Relaxed structures: Pmmn Cu3Al(100) on Fm-3m CaF2(111)

4 cells of Cu3Al(100) on 7 of CaF2(111), with [012] along [2-31]; the film is strained by −0.4% and −2.3% in the plane and +0.8% along its normal. The learned potential PET-MAD placed the film on the substrate, for up to three pairs of terminations. DFT then relaxed up to 6 Å on each side of the interface, with the rest of the substrate held and the rest of the film rigid, and the same atoms of each slab alone.

The interface (24 Al, 42 Ca, 72 Cu and 84 F atoms), relaxed in r2SCAN+rVV10:
222
Lattice="-1.9187 9.9698 0 -7.6747 -6.6465 0 0 0 44.8" pbc="T T F"
F -5.752 -3.321 7.286
F -7.67 0.002 7.286
F -3.833 0.002 7.286
F -9.589 3.325 7.286
F -5.752 3.325 7.286
F -1.914 3.325 7.286
F -3.833 6.649 7.286
Ca -7.673 -2.217 8.095
Ca -3.835 -2.217 8.095
Ca -5.754 1.106 8.095
Ca -1.917 1.106 8.095
Ca -7.673 4.429 8.095
Ca -3.835 4.429 8.095
Ca -1.917 7.753 8.095
F -7.67 -4.431 8.885
F -5.752 -1.108 8.885
F -1.914 -1.108 8.885
F -7.67 2.216 8.885
F -3.833 2.216 8.885
F -5.752 5.539 8.885
F -1.914 5.539 8.885
F -7.674 -2.216 10.428
F -3.837 -2.216 10.428
F -5.756 1.107 10.428
F -1.918 1.107 10.428
F -7.674 4.431 10.428
F -3.837 4.43 10.428
F -1.918 7.754 10.428
Ca -7.678 -4.432 11.211
Ca -5.76 -1.108 11.211
Ca -1.922 -1.108 11.211
Ca -7.678 2.215 11.211
Ca -3.841 2.215 11.211
Ca -5.76 5.538 11.211
Ca -1.922 5.538 11.211
F -5.756 -3.325 12
F -7.675 -0.002 12
F -3.837 -0.002 12
F -5.756 3.322 12
F -1.919 3.322 12
F -3.837 6.645 12
F -1.919 9.968 12
F -7.675 -4.431 13.571
F -5.756 -1.108 13.571
F -1.919 -1.108 13.571
F -7.675 2.216 13.571
F -3.837 2.216 13.571
F -5.756 5.539 13.571
F -1.919 5.539 13.571
Ca -5.756 -3.323 14.354
Ca -7.675 0 14.354
Ca -3.837 0 14.354
Ca 0 0 14.354
Ca -5.756 3.323 14.354
Ca -1.919 3.323 14.354
Ca -3.837 6.646 14.354
F -7.675 -2.216 15.138
F -3.837 -2.216 15.138
F -5.756 1.108 15.138
F -1.919 1.108 15.138
F -7.675 4.431 15.138
F -3.837 4.431 15.138
F -1.919 7.754 15.138
F -5.756 -3.323 16.704
F -7.675 0 16.704
F -3.837 0 16.704
F 0 0 16.704
F -5.756 3.323 16.704
F -1.919 3.323 16.704
F -3.837 6.646 16.704
Ca -7.675 -2.216 17.488
Ca -3.837 -2.216 17.488
Ca -5.756 1.108 17.488
Ca -1.919 1.108 17.488
Ca -7.675 4.431 17.488
Ca -3.837 4.431 17.488
Ca -1.919 7.754 17.488
F -7.675 -4.431 18.271
F -5.756 -1.108 18.271
F -1.919 -1.108 18.271
F -7.675 2.216 18.271
F -3.837 2.216 18.271
F -5.756 5.539 18.271
F -1.919 5.539 18.271
F -7.669 -2.203 19.842
F -3.843 -2.215 19.824
F -5.761 1.129 19.837
F -1.915 1.103 19.828
F -7.676 4.439 19.839
F -3.841 4.426 19.825
F -1.899 7.736 19.845
Ca -7.668 -4.432 20.608
Ca -5.742 -1.095 20.635
Ca -1.927 -1.117 20.584
Ca -7.655 2.226 20.639
Ca -3.852 2.221 20.617
Ca -1.908 5.528 20.595
Ca -5.78 5.553 20.624
F -5.752 -3.274 21.416
F -3.843 0.004 21.375
F -1.929 3.288 21.383
F -5.757 3.391 21.432
F -3.866 6.601 21.369
F -1.916 9.934 21.372
F -7.607 0.029 21.456
F -7.589 -4.472 22.891
F -1.981 -1.165 22.862
F -3.962 2.158 22.944
F -1.868 5.534 22.855
F -7.596 2.309 23.027
F -5.625 -1.098 23.082
F -5.889 5.618 23.093
Ca -0.078 -0.067 23.677
Ca -1.91 3.296 23.686
Ca -3.746 6.58 23.665
Ca -5.85 -3.281 23.814
Ca -7.7 -0.005 23.789
Ca -3.759 0.03 23.751
Ca -5.724 3.397 23.809
F -3.796 4.421 24.227
F -7.721 -2.21 24.309
F -1.892 1.12 24.251
F -1.924 7.735 24.289
F -5.741 1.148 24.719
F -3.361 -2.094 24.85
F -8.048 4.506 24.831
Al -5.732 1.222 26.62
Al -6.616 -5.423 26.683
Al -2.909 -2.062 26.683
Cu -7.14 -2.922 27.032
Cu -1.385 2.061 27.015
Al -1.883 4.572 27.046
Cu -4.3 5.403 27.045
Cu -2.397 7.065 26.993
Cu -4.775 -3.747 27.127
Cu -5.278 -1.248 27.088
Cu -7.645 -0.409 27.113
Cu -0.918 -0.41 27.066
Cu -3.344 0.405 27.093
Cu -8.105 2.05 27.068
Cu -3.796 2.883 27.054
Cu -6.157 3.683 27.109
Cu -7.655 -4.327 29.107
Cu -8.138 -1.845 29.149
Cu -3.821 -1.011 29.131
Cu -6.21 -0.139 29.134
Al -8.65 0.671 29.145
Al -1.911 0.677 29.148
Cu -4.329 1.494 29.113
Cu -9.083 3.173 29.1
Cu -2.378 3.155 29.139
Cu -7.196 4.793 29.108
Cu -5.252 6.5 29.121
Cu -3.359 8.137 29.087
Al -5.76 -2.649 29.166
Cu -6.7 2.31 29.152
Al -4.777 4.001 29.162
Cu -2.865 5.651 29.155
Al -6.709 -5.437 31.218
Cu -4.78 -3.79 31.217
Cu -7.19 -2.947 31.234
Al -2.867 -2.114 31.225
Cu -5.273 -1.283 31.227
Cu -7.658 -0.461 31.221
Cu -0.942 -0.465 31.21
Cu -3.349 0.38 31.215
Al -5.746 1.209 31.242
Cu -8.154 2.043 31.223
Cu -1.433 2.04 31.226
Cu -3.821 2.859 31.228
Cu -6.231 3.704 31.225
Al -1.911 4.532 31.232
Cu -4.316 5.367 31.231
Cu -2.394 7.029 31.228
Cu -7.661 -4.313 33.33
Al -5.746 -2.649 33.328
Cu -8.14 -1.825 33.328
Cu -3.823 -0.99 33.33
Cu -6.217 -0.162 33.33
Al -8.624 0.675 33.328
Al -1.909 0.675 33.328
Cu -4.302 1.499 33.328
Cu -6.701 2.333 33.33
Cu -9.095 3.161 33.33
Cu -2.38 3.161 33.33
Al -4.787 3.998 33.328
Cu -7.18 4.822 33.328
Cu -2.864 5.656 33.33
Cu -5.258 6.485 33.33
Cu -3.343 8.145 33.328
Al -6.699 -5.431 35.421
Cu -4.785 -3.762 35.411
Cu -7.174 -2.926 35.413
Al -2.861 -2.108 35.421
Cu -5.266 -1.279 35.415
Cu -7.663 -0.439 35.411
Cu -0.948 -0.439 35.411
Cu -3.336 0.397 35.413
Al -5.739 1.215 35.421
Cu -8.144 2.044 35.415
Cu -1.429 2.045 35.415
Cu -3.826 2.885 35.411
Cu -6.214 3.721 35.413
Al -1.902 4.539 35.421
Cu -4.307 5.368 35.415
Cu -2.377 7.044 35.413
Cu -7.66 -4.309 37.504
Cu -8.141 -1.814 37.509
Cu -3.822 -0.986 37.504
Cu -6.218 -0.153 37.51
Cu -4.304 1.509 37.509
Cu -6.7 2.337 37.504
Cu -9.096 3.17 37.51
Cu -2.381 3.17 37.51
Cu -7.182 4.832 37.509
Cu -2.863 5.66 37.504
Cu -5.259 6.494 37.51
Cu -3.345 8.156 37.509
Al -5.742 -2.647 37.602
Al -8.62 0.676 37.602
Al -1.904 0.676 37.602
Al -4.782 4 37.602

The strained slab of Pmmn Cu3Al(100) alone (24 Al and 72 Cu atoms), relaxed in r2SCAN+rVV10:
96
Lattice="-1.9187 9.9698 0 -7.6747 -6.6465 0 0 0 24" pbc="T T F"
Al -6.686 -5.392 6.648
Al -2.848 -2.068 6.648
Al -5.727 1.255 6.649
Al -1.889 4.578 6.648
Cu -4.759 -3.737 6.77
Cu -7.162 -2.903 6.763
Cu -5.238 -1.248 6.765
Cu -7.637 -0.414 6.77
Cu -0.921 -0.414 6.77
Cu -3.325 0.42 6.763
Cu -8.116 2.076 6.765
Cu -1.401 2.076 6.765
Cu -3.8 2.909 6.77
Cu -6.203 3.743 6.763
Cu -4.279 5.399 6.765
Cu -2.365 7.066 6.763
Al -5.741 -2.647 8.849
Cu -8.142 -1.83 8.841
Cu -6.202 -0.148 8.844
Al -8.619 0.676 8.849
Al -1.904 0.676 8.849
Cu -4.304 1.494 8.841
Cu -9.08 3.175 8.844
Cu -2.365 3.175 8.844
Al -4.782 3.999 8.849
Cu -7.182 4.817 8.841
Cu -5.243 6.499 8.844
Cu -3.345 8.14 8.841
Cu -7.653 -4.315 8.867
Cu -3.815 -0.992 8.867
Cu -6.694 2.332 8.867
Cu -2.856 5.655 8.867
Al -6.696 -5.43 10.948
Cu -4.77 -3.779 10.935
Cu -7.179 -2.934 10.941
Al -2.859 -2.107 10.948
Cu -5.265 -1.277 10.941
Cu -7.648 -0.456 10.935
Cu -0.932 -0.456 10.935
Cu -3.341 0.389 10.941
Al -5.737 1.216 10.948
Cu -8.143 2.046 10.941
Cu -1.427 2.046 10.941
Cu -3.81 2.868 10.935
Cu -6.219 3.712 10.941
Al -1.9 4.539 10.948
Cu -4.305 5.37 10.941
Cu -2.382 7.035 10.941
Cu -7.651 -4.304 13.047
Al -5.737 -2.639 13.045
Cu -8.13 -1.815 13.045
Cu -3.814 -0.981 13.047
Cu -6.207 -0.153 13.047
Al -8.615 0.684 13.045
Al -1.9 0.684 13.045
Cu -4.293 1.508 13.045
Cu -6.692 2.342 13.047
Cu -9.085 3.171 13.047
Cu -2.37 3.171 13.047
Al -4.778 4.007 13.045
Cu -7.171 4.831 13.045
Cu -2.855 5.666 13.047
Cu -5.248 6.494 13.047
Cu -3.334 8.154 13.045
Al -6.689 -5.422 15.138
Cu -4.776 -3.753 15.128
Cu -7.164 -2.917 15.131
Al -2.852 -2.099 15.138
Cu -5.257 -1.27 15.132
Cu -7.654 -0.429 15.128
Cu -0.939 -0.429 15.128
Cu -3.327 0.407 15.131
Al -5.73 1.225 15.138
Cu -8.135 2.054 15.132
Cu -1.42 2.054 15.132
Cu -3.817 2.894 15.128
Cu -6.205 3.73 15.131
Al -1.892 4.548 15.138
Cu -4.298 5.377 15.132
Cu -2.367 7.053 15.131
Cu -7.65 -4.3 17.221
Cu -8.132 -1.805 17.226
Cu -3.813 -0.977 17.221
Cu -6.209 -0.144 17.228
Cu -4.295 1.518 17.226
Cu -6.691 2.346 17.221
Cu -9.087 3.18 17.228
Cu -2.372 3.18 17.228
Cu -7.173 4.842 17.226
Cu -2.854 5.67 17.221
Cu -5.25 6.503 17.228
Cu -3.335 8.165 17.226
Al -5.732 -2.638 17.319
Al -8.61 0.685 17.319
Al -1.895 0.685 17.319
Al -4.773 4.009 17.319
